Relaxed structures: P63mc MoN(10-10) on P-3m1 Ti2O(01-11)

2 cells of MoN(10-10) on 4 of Ti2O(01-11), with [1-210] along [2-1-10]; the film is strained by +2.8% and −3.3% in the plane and +0.6% along its normal. The learned potential PET-MAD placed the film on the substrate, for up to three pairs of terminations. DFT then relaxed up to 6 Å on each side of the interface, with the rest of the substrate held and the rest of the film rigid, and the same atoms of each slab alone.

The interface (48 Mo, 48 N, 24 O and 48 Ti atoms), relaxed in r2SCAN+rVV10:
168
Lattice="-5.8963 0 0 0 -10.8976 0 0 0 40.32" pbc="T T F"
O -5.893 -10.24 6.638
O -2.945 -10.24 6.638
O -4.419 -4.791 6.638
O -1.471 -4.791 6.638
Ti -4.418 -8.825 6.728
Ti -1.47 -8.825 6.728
Ti -5.892 -3.376 6.728
Ti -2.944 -3.376 6.728
Ti -2.951 -6.309 6.972
Ti -0.003 -6.309 6.972
Ti -4.425 -0.86 6.972
Ti -1.477 -0.86 6.972
Ti -5.895 -10.054 8.871
Ti -2.947 -10.054 8.871
Ti -4.421 -4.605 8.871
Ti -1.473 -4.605 8.871
O -2.95 -6.129 9.035
O -0.001 -6.129 9.035
O -4.424 -0.68 9.035
O -1.475 -0.68 9.035
Ti -4.426 -7.637 9.165
Ti -1.478 -7.637 9.165
Ti -2.952 -2.188 9.165
Ti -0.004 -2.188 9.165
Ti -2.948 -5.771 11.126
Ti 0 -5.771 11.126
Ti -4.422 -0.322 11.126
Ti -1.474 -0.322 11.126
O -4.422 -7.309 11.26
O -1.474 -7.309 11.26
O -2.948 -1.86 11.26
O 0 -1.86 11.26
Ti -2.948 -8.853 11.404
Ti 0 -8.853 11.404
Ti -4.422 -3.404 11.404
Ti -1.474 -3.404 11.404
Ti -4.422 -6.96 13.371
Ti -1.474 -6.96 13.371
Ti -2.948 -1.512 13.371
Ti 0 -1.512 13.371
O -2.947 -8.508 13.522
O 0 -8.508 13.509
Ti -5.895 -4.561 13.632
Ti -2.947 -4.56 13.631
O -4.422 -3.039 13.55
O -1.473 -3.04 13.551
Ti -4.421 -10.04 13.652
Ti -1.474 -10.039 13.655
Ti -5.895 -8.193 15.617
Ti -2.952 -8.174 15.661
O -4.42 -9.705 15.767
O -1.478 -9.698 15.785
Ti -4.415 -5.782 15.785
Ti -1.472 -5.787 15.776
O -2.946 -4.22 15.793
O 0 -4.223 15.799
Ti -4.422 -2.719 15.752
Ti -1.478 -2.718 15.761
Ti -5.892 -0.352 15.903
Ti -2.953 -0.349 15.912
O -4.413 -5.484 17.746
O -1.469 -5.515 17.731
O -5.882 -10.85 17.869
O -2.976 -10.861 17.9
Ti -4.418 -9.276 18.049
Ti -1.483 -9.301 18.009
Ti -5.879 -6.875 18.007
Ti -2.926 -6.855 18.098
Ti -2.936 -4.04 18.207
Ti -0.027 -4.021 18.182
Ti -4.435 -1.474 18.343
Ti -1.474 -1.353 18.298
N -1.471 -4.016 19.732
N -4.415 -3.744 19.67
N -1.454 -9.635 19.92
N -4.426 -9.393 19.949
Mo -0.151 -8.025 20.329
Mo -0.132 -2.549 20.533
Mo -2.807 -8.083 20.596
Mo -2.823 -2.573 20.628
Mo -3.137 -10.825 20.743
Mo -3.038 -5.366 20.666
Mo -5.813 -5.327 20.702
Mo -5.739 -10.8 20.8
N -4.429 -6.789 21.366
N -1.448 -6.663 21.417
N -4.436 -1.376 21.506
N -1.474 -1.178 21.487
N -2.871 -9.516 22.338
N -5.83 -9.278 22.325
N -2.853 -4.059 22.293
N -5.832 -3.844 22.3
Mo -4.485 -5.347 23.001
Mo -4.478 -10.803 23.058
Mo -1.256 -10.775 23.134
Mo -4.221 -8.066 23.13
Mo -1.575 -8.052 23.114
Mo -1.264 -5.334 23.081
Mo -1.555 -2.611 23.078
Mo -4.213 -2.639 23.161
N -5.821 -6.811 23.912
N -2.886 -6.563 23.91
N -5.813 -1.375 23.933
N -2.875 -1.128 23.931
N -4.365 -9.481 24.798
N -1.395 -9.362 24.796
N -4.359 -4.064 24.793
N -1.403 -3.928 24.775
Mo -0.034 -10.816 25.477
Mo -2.952 -8.039 25.462
Mo -0.034 -5.367 25.477
Mo -2.952 -2.59 25.462
Mo -2.782 -10.764 25.732
Mo -5.753 -8.088 25.734
Mo -2.782 -5.315 25.732
Mo -5.753 -2.639 25.734
N -1.41 -6.776 26.413
N -4.355 -6.638 26.409
N -1.41 -1.327 26.413
N -4.355 -1.19 26.409
N -5.816 -9.577 27.275
N -2.85 -9.266 27.276
N -5.816 -4.129 27.275
N -2.85 -3.817 27.276
Mo -4.171 -10.773 28.105
Mo -1.556 -10.807 28.08
Mo -4.503 -8.053 28.078
Mo -1.224 -8.078 28.122
Mo -1.556 -5.358 28.08
Mo -4.171 -5.324 28.105
Mo -4.503 -2.604 28.078
Mo -1.224 -2.629 28.122
N -2.87 -6.845 28.925
N -5.814 -6.558 28.921
N -2.87 -1.396 28.925
N -5.814 -1.109 28.921
N -1.384 -9.503 29.777
N -4.332 -9.354 29.775
N -1.384 -4.054 29.777
N -4.332 -3.905 29.775
Mo -2.961 -10.806 30.519
Mo -0.009 -8.05 30.515
Mo -2.961 -5.357 30.519
Mo -0.009 -2.601 30.515
Mo -5.708 -10.743 30.699
Mo -2.759 -8.115 30.703
Mo -5.708 -5.295 30.699
Mo -2.759 -2.667 30.703
N -4.331 -6.795 31.378
N -1.383 -6.617 31.375
N -4.331 -1.346 31.378
N -1.383 -1.168 31.375
N -2.804 -9.523 32.324
N -5.755 -9.33 32.318
N -2.804 -4.074 32.324
N -5.755 -3.881 32.318
Mo -1.152 -10.86 33.013
Mo -4.413 -10.837 32.959
Mo -4.105 -7.992 33.023
Mo -1.467 -8.014 32.967
Mo -4.413 -5.388 32.959
Mo -1.152 -5.411 33.013
Mo -1.467 -2.565 32.967
Mo -4.105 -2.543 33.023
N -5.744 -6.814 33.714
N -2.799 -6.588 33.711
N -5.744 -1.366 33.714
N -2.799 -1.139 33.711

The strained slab of P63mc MoN(10-10) alone (48 Mo and 48 N atoms), relaxed in r2SCAN+rVV10:
96
Lattice="-5.8963 0 0 0 -10.8976 0 0 0 26.88" pbc="T T F"
N -1.472 -9.486 6.576
N -4.418 -9.364 6.574
N -1.472 -4.037 6.575
N -4.417 -3.916 6.572
Mo -3.124 -10.723 7.234
Mo -0.171 -8.129 7.227
Mo -3.124 -5.274 7.234
Mo -0.171 -2.68 7.227
Mo -5.761 -10.781 7.355
Mo -2.811 -8.071 7.355
Mo -5.761 -5.332 7.355
Mo -2.81 -2.623 7.355
N -4.414 -6.796 7.992
N -1.464 -6.608 7.988
N -4.414 -1.347 7.992
N -1.464 -1.159 7.988
N -2.828 -9.552 8.933
N -5.773 -9.293 8.931
N -2.828 -4.103 8.933
N -5.773 -3.844 8.931
Mo -4.43 -10.812 9.61
Mo -1.482 -8.039 9.611
Mo -4.43 -5.363 9.61
Mo -1.482 -2.59 9.611
Mo -1.231 -10.779 9.707
Mo -4.18 -8.072 9.719
Mo -1.231 -5.33 9.707
Mo -4.18 -2.623 9.719
N -5.781 -6.822 10.511
N -2.828 -6.571 10.507
N -5.781 -1.374 10.511
N -2.828 -1.123 10.507
N -4.351 -9.502 11.385
N -1.401 -9.353 11.375
N -4.351 -4.053 11.385
N -1.401 -3.904 11.375
Mo -0.024 -10.814 12.069
Mo -2.942 -8.036 12.054
Mo -0.024 -5.365 12.069
Mo -2.942 -2.587 12.054
Mo -2.773 -10.761 12.324
Mo -5.743 -8.085 12.326
Mo -2.773 -5.312 12.324
Mo -5.743 -2.637 12.326
N -1.401 -6.773 13.004
N -4.345 -6.636 13.001
N -1.401 -1.324 13.004
N -4.345 -1.187 13.001
N -5.806 -9.575 13.866
N -2.84 -9.264 13.868
N -5.806 -4.126 13.866
N -2.84 -3.815 13.868
Mo -4.161 -10.77 14.697
Mo -1.547 -10.805 14.671
Mo -4.493 -8.05 14.669
Mo -1.214 -8.075 14.714
Mo -1.547 -5.356 14.671
Mo -4.161 -5.321 14.697
Mo -4.493 -2.601 14.669
Mo -1.214 -2.626 14.714
N -2.861 -6.842 15.516
N -5.805 -6.555 15.513
N -2.861 -1.393 15.516
N -5.805 -1.106 15.513
N -1.375 -9.5 16.368
N -4.322 -9.352 16.366
N -1.375 -4.051 16.368
N -4.322 -3.903 16.366
Mo -2.951 -10.803 17.11
Mo -5.895 -8.047 17.106
Mo -2.951 -5.354 17.11
Mo -5.895 -2.598 17.106
Mo -5.698 -10.741 17.291
Mo -2.749 -8.113 17.295
Mo -5.698 -5.292 17.291
Mo -2.749 -2.664 17.295
N -4.322 -6.792 17.97
N -1.373 -6.615 17.966
N -4.322 -1.343 17.97
N -1.373 -1.166 17.966
N -2.795 -9.521 18.915
N -5.745 -9.328 18.909
N -2.795 -4.072 18.915
N -5.745 -3.879 18.909
Mo -1.143 -10.857 19.605
Mo -4.403 -10.834 19.55
Mo -4.095 -7.989 19.615
Mo -1.457 -8.011 19.558
Mo -4.403 -5.386 19.55
Mo -1.143 -5.408 19.605
Mo -1.457 -2.563 19.558
Mo -4.095 -2.541 19.615
N -5.735 -6.812 20.305
N -2.79 -6.585 20.302
N -5.735 -1.363 20.305
N -2.79 -1.136 20.302

The interface (48 Mo, 48 N, 24 O and 48 Ti atoms), relaxed in r2SCAN+rVV10:
168
Lattice="-5.8963 0 0 0 -10.8976 0 0 0 40.32" pbc="T T F"
O -5.893 -10.24 6.634
O -2.945 -10.24 6.634
O -4.419 -4.791 6.634
O -1.471 -4.791 6.634
Ti -4.418 -8.825 6.723
Ti -1.47 -8.825 6.723
Ti -5.892 -3.376 6.723
Ti -2.944 -3.376 6.723
Ti -2.951 -6.309 6.968
Ti -0.003 -6.309 6.968
Ti -4.425 -0.86 6.968
Ti -1.477 -0.86 6.968
Ti -5.895 -10.054 8.867
Ti -2.947 -10.054 8.867
Ti -4.421 -4.605 8.867
Ti -1.473 -4.605 8.867
O -2.95 -6.129 9.031
O -0.001 -6.129 9.031
O -4.424 -0.68 9.031
O -1.475 -0.68 9.031
Ti -4.426 -7.637 9.161
Ti -1.478 -7.637 9.161
Ti -2.952 -2.188 9.161
Ti -0.004 -2.188 9.161
Ti -2.948 -5.771 11.122
Ti 0 -5.771 11.122
Ti -4.422 -0.322 11.122
Ti -1.474 -0.322 11.122
O -4.422 -7.309 11.255
O -1.474 -7.309 11.255
O -2.948 -1.86 11.255
O 0 -1.86 11.255
Ti -2.948 -8.853 11.399
Ti 0 -8.853 11.399
Ti -4.422 -3.404 11.399
Ti -1.474 -3.404 11.399
Ti -4.422 -6.96 13.367
Ti -1.474 -6.96 13.367
Ti -2.948 -1.512 13.367
Ti 0 -1.512 13.367
O -2.95 -8.488 13.545
O -0.001 -8.488 13.546
O -4.422 -3.058 13.512
O -1.476 -3.058 13.517
Ti -4.424 -10.01 13.627
Ti -1.476 -10.009 13.628
Ti -2.948 -4.589 13.649
Ti -0.001 -4.591 13.644
Ti -4.429 -2.736 15.631
Ti -2.951 -8.168 15.749
Ti 0 -8.166 15.748
Ti -1.471 -2.731 15.652
O -4.423 -9.672 15.789
O -1.481 -9.668 15.792
O -0.001 -4.253 15.757
O -2.951 -4.247 15.781
Ti -2.953 -0.34 15.775
Ti -0.007 -0.333 15.782
Ti -4.43 -5.798 15.896
Ti -1.47 -5.799 15.893
O -2.951 -0.068 17.727
O -0.016 -0.024 17.733
O -4.448 -5.403 17.869
O -1.455 -5.406 17.856
Ti -2.942 -3.861 18.009
Ti -4.442 -1.408 18.032
Ti -0.013 -3.835 18.073
Ti -1.491 -1.412 18.094
Ti -4.402 -9.482 18.188
Ti -1.496 -9.474 18.188
Ti -0.002 -6.919 18.341
Ti -2.952 -6.802 18.271
N -5.878 -9.117 19.64
N -2.933 -9.498 19.742
N -2.935 -4.238 19.909
N -5.85 -3.938 19.961
Mo -4.216 -2.579 20.423
Mo -1.638 -2.648 20.521
Mo -4.256 -8.005 20.581
Mo -1.611 -8.016 20.58
Mo -4.53 -10.801 20.653
Mo -1.361 -10.819 20.695
Mo -4.618 -5.382 20.796
Mo -1.255 -5.407 20.762
N -5.855 -1.365 21.408
N -5.875 -6.865 21.55
N -2.923 -6.617 21.524
N -2.921 -1.194 21.455
N -4.342 -9.478 22.288
N -1.437 -9.358 22.304
N -1.398 -3.874 22.344
N -4.35 -4.04 22.369
Mo -0.021 -10.785 22.956
Mo -2.992 -8.082 23.025
Mo -0.032 -5.354 23.038
Mo -3.021 -2.623 23.075
Mo -2.804 -10.793 23.216
Mo -2.789 -5.336 23.249
Mo -5.755 -8.088 23.293
Mo -5.749 -2.624 23.274
N -1.402 -1.303 23.933
N -1.405 -6.772 23.964
N -4.358 -6.651 23.967
N -4.372 -1.179 23.95
N -5.802 -9.592 24.81
N -2.861 -9.322 24.789
N -5.802 -4.118 24.817
N -2.859 -3.863 24.812
Mo -1.545 -10.813 25.608
Mo -4.495 -8.059 25.61
Mo -1.213 -8.093 25.636
Mo -1.545 -5.364 25.608
Mo -4.495 -2.61 25.61
Mo -1.213 -2.644 25.636
Mo -4.162 -10.788 25.653
Mo -4.162 -5.34 25.653
N -2.858 -6.874 26.446
N -2.858 -1.425 26.446
N -5.82 -6.565 26.458
N -5.82 -1.116 26.458
N -1.398 -9.49 27.311
N -4.344 -9.376 27.317
N -1.398 -4.041 27.311
N -4.344 -3.927 27.317
Mo -2.942 -10.827 27.99
Mo -0.024 -8.05 28.005
Mo -2.942 -5.378 27.99
Mo -0.024 -2.601 28.005
Mo -5.743 -10.778 28.262
Mo -2.772 -8.102 28.26
Mo -5.743 -5.329 28.262
Mo -2.772 -2.653 28.26
N -4.345 -6.785 28.949
N -4.345 -1.337 28.949
N -1.397 -6.644 28.959
N -1.397 -1.196 28.959
N -2.871 -9.579 29.805
N -5.822 -9.302 29.81
N -2.871 -4.13 29.805
N -5.822 -3.853 29.81
Mo -4.484 -10.803 30.59
Mo -1.536 -8.076 30.597
Mo -4.484 -5.354 30.59
Mo -1.536 -2.627 30.597
Mo -1.263 -10.759 30.684
Mo -4.212 -8.117 30.679
Mo -1.263 -5.31 30.684
Mo -4.212 -2.668 30.679
N -5.822 -6.843 31.416
N -2.874 -6.582 31.418
N -5.822 -1.394 31.416
N -2.874 -1.133 31.418
N -4.301 -9.51 32.366
N -1.351 -9.372 32.373
N -4.301 -4.061 32.366
N -1.351 -3.923 32.373
Mo -2.923 -8.048 32.946
Mo -2.923 -2.599 32.946
Mo -5.87 -10.834 32.953
Mo -5.87 -5.385 32.953
Mo -5.608 -7.983 33.092
Mo -2.665 -5.452 33.102
Mo -5.608 -2.534 33.092
Mo -2.665 -0.003 33.102
N -1.322 -6.807 33.747
N -4.266 -6.628 33.749
N -1.322 -1.358 33.747
N -4.266 -1.179 33.749

The strained slab of P63mc MoN(10-10) alone (48 Mo and 48 N atoms), relaxed in r2SCAN+rVV10:
96
Lattice="-5.8963 0 0 0 -10.8976 0 0 0 26.88" pbc="T T F"
N -2.934 -9.454 6.495
N -5.883 -9.401 6.491
N -5.883 -3.952 6.491
N -2.933 -4.005 6.495
Mo -4.633 -10.774 7.215
Mo -1.258 -10.777 7.244
Mo -4.199 -8.07 7.239
Mo -1.683 -8.076 7.216
Mo -4.634 -5.325 7.215
Mo -1.258 -5.328 7.244
Mo -4.199 -2.621 7.239
Mo -1.683 -2.627 7.216
N -5.876 -6.829 8.014
N -2.929 -6.572 8.014
N -5.876 -1.38 8.014
N -2.929 -1.123 8.014
N -4.358 -9.517 8.907
N -1.409 -9.332 8.91
N -4.357 -4.068 8.907
N -1.41 -3.884 8.91
Mo -0.044 -10.803 9.539
Mo -2.994 -8.047 9.542
Mo -0.043 -5.354 9.539
Mo -2.995 -2.599 9.542
Mo -2.785 -10.775 9.807
Mo -5.733 -8.076 9.81
Mo -2.785 -5.326 9.807
Mo -5.733 -2.627 9.81
N -1.412 -6.773 10.506
N -4.36 -6.626 10.508
N -1.412 -1.324 10.506
N -4.36 -1.177 10.508
N -5.809 -9.574 11.362
N -2.868 -9.28 11.36
N -5.809 -4.125 11.362
N -2.868 -3.832 11.36
Mo -4.161 -10.774 12.212
Mo -1.544 -10.799 12.167
Mo -1.212 -8.079 12.195
Mo -4.494 -8.045 12.17
Mo -1.544 -5.351 12.167
Mo -4.161 -5.326 12.212
Mo -4.494 -2.596 12.17
Mo -1.212 -2.631 12.195
N -2.857 -6.86 13.005
N -5.819 -6.551 13.018
N -2.857 -1.412 13.005
N -5.819 -1.102 13.018
N -1.397 -9.476 13.87
N -4.343 -9.362 13.876
N -1.397 -4.027 13.87
N -4.343 -3.914 13.876
Mo -2.941 -10.813 14.549
Mo -2.941 -5.365 14.549
Mo -0.023 -8.036 14.564
Mo -0.023 -2.587 14.564
Mo -5.742 -10.764 14.821
Mo -2.772 -8.088 14.819
Mo -5.742 -5.315 14.821
Mo -2.772 -2.639 14.819
N -4.344 -6.771 15.508
N -1.396 -6.63 15.518
N -4.344 -1.323 15.508
N -1.396 -1.182 15.518
N -2.87 -9.565 16.364
N -5.821 -9.289 16.369
N -2.87 -4.116 16.364
N -5.821 -3.84 16.369
Mo -4.484 -10.789 17.149
Mo -4.484 -5.34 17.149
Mo -1.262 -10.745 17.243
Mo -4.212 -8.103 17.238
Mo -1.535 -8.062 17.156
Mo -1.262 -5.296 17.243
Mo -4.212 -2.655 17.238
Mo -1.535 -2.613 17.156
N -5.821 -6.829 17.975
N -2.874 -6.568 17.977
N -5.821 -1.38 17.975
N -2.874 -1.119 17.977
N -4.3 -9.496 18.925
N -1.35 -9.358 18.933
N -4.3 -4.047 18.925
N -1.35 -3.909 18.933
Mo -5.869 -10.82 19.512
Mo -2.922 -8.034 19.505
Mo -5.869 -5.371 19.512
Mo -2.922 -2.586 19.505
Mo -2.664 -10.887 19.661
Mo -5.607 -7.969 19.651
Mo -2.664 -5.438 19.661
Mo -5.607 -2.521 19.651
N -1.321 -6.793 20.306
N -4.265 -6.614 20.308
N -1.321 -1.344 20.306
N -4.265 -1.166 20.308
